Relaxed crystal structures

Ca3Al2O6 (P1), relaxed in HSE06:
{"group": "P1", "cell": {"a": 7.733, "b": 7.7, "c": 7.67, "alpha": 90.52, "beta": 90.2, "gamma": 89.76}, "sites": [["Ca", "1a", 0, 0, 0], ["Ca", "1a", 0.2257, 0.2346, 0.235], ["Ca", "1a", 0.7517, 0.7643, 0.7691], ["Ca", "1a", 0.4831, 0.4829, 0.9975], ["Ca", "1a", 0.9875, 0.514, 0.5432], ["Ca", "1a", 0.5158, 0.0609, 0.4726], ["Ca", "1a", 0.4962, -0.0125, 0.015], ["Ca", "1a", -0.0014, 0.5191, 0.007], ["Ca", "1a", 0.025, -0.0362, 0.5213], ["Al", "1a", 0.7438, 0.2601, 0.7084], ["Al", "1a", 0.7099, 0.7348, 0.2627], ["Al", "1a", 0.2582, 0.6904, 0.7401], ["Al", "1a", 0.2814, 0.741, 0.2974], ["Al", "1a", 0.2958, 0.2511, 0.747], ["Al", "1a", 0.7452, 0.3035, 0.257], ["O", "1a", 0.7799, 0.2701, 0.4802], ["O", "1a", 0.4976, 0.8159, 0.293], ["O", "1a", 0.2288, 0.4661, 0.7805], ["O", "1a", 0.2222, 0.7121, 0.5159], ["O", "1a", 0.5238, 0.2366, 0.7534], ["O", "1a", 0.7135, 0.5184, 0.191], ["O", "1a", 0.8142, 0.4624, 0.7829], ["O", "1a", 0.8203, 0.7539, 0.4629], ["O", "1a", 0.4568, 0.7484, 0.8307], ["O", "1a", 0.2484, 0.544, 0.182], ["O", "1a", 0.2398, 0.1748, 0.5389], ["O", "1a", 0.5419, 0.2068, 0.2134], ["O", "1a", 0.8292, 0.0559, 0.7499], ["O", "1a", 0.7666, 0.8382, 0.0696], ["O", "1a", 0.0569, 0.7653, 0.8125], ["O", "1a", 0.1677, 0.9296, 0.2422], ["O", "1a", 0.2506, 0.1498, 0.9419], ["O", "1a", 0.9428, 0.2582, 0.1585]]}
